Relaxed crystal structures

SnGeTe2 (Cm), relaxed in r2SCAN+rVV10:
{"group": "Cm", "cell": {"a": 7.724, "b": 4.314, "c": 8.856, "beta": 126.78}, "sites": [["Ge", "2a", 0, 0, 0], ["Sn", "2a", -0.0108, 0, 0.5004], ["Te", "2a", 0.4579, 0, 0.2464], ["Te", "2a", 0.4775, 0, 0.7768]]}
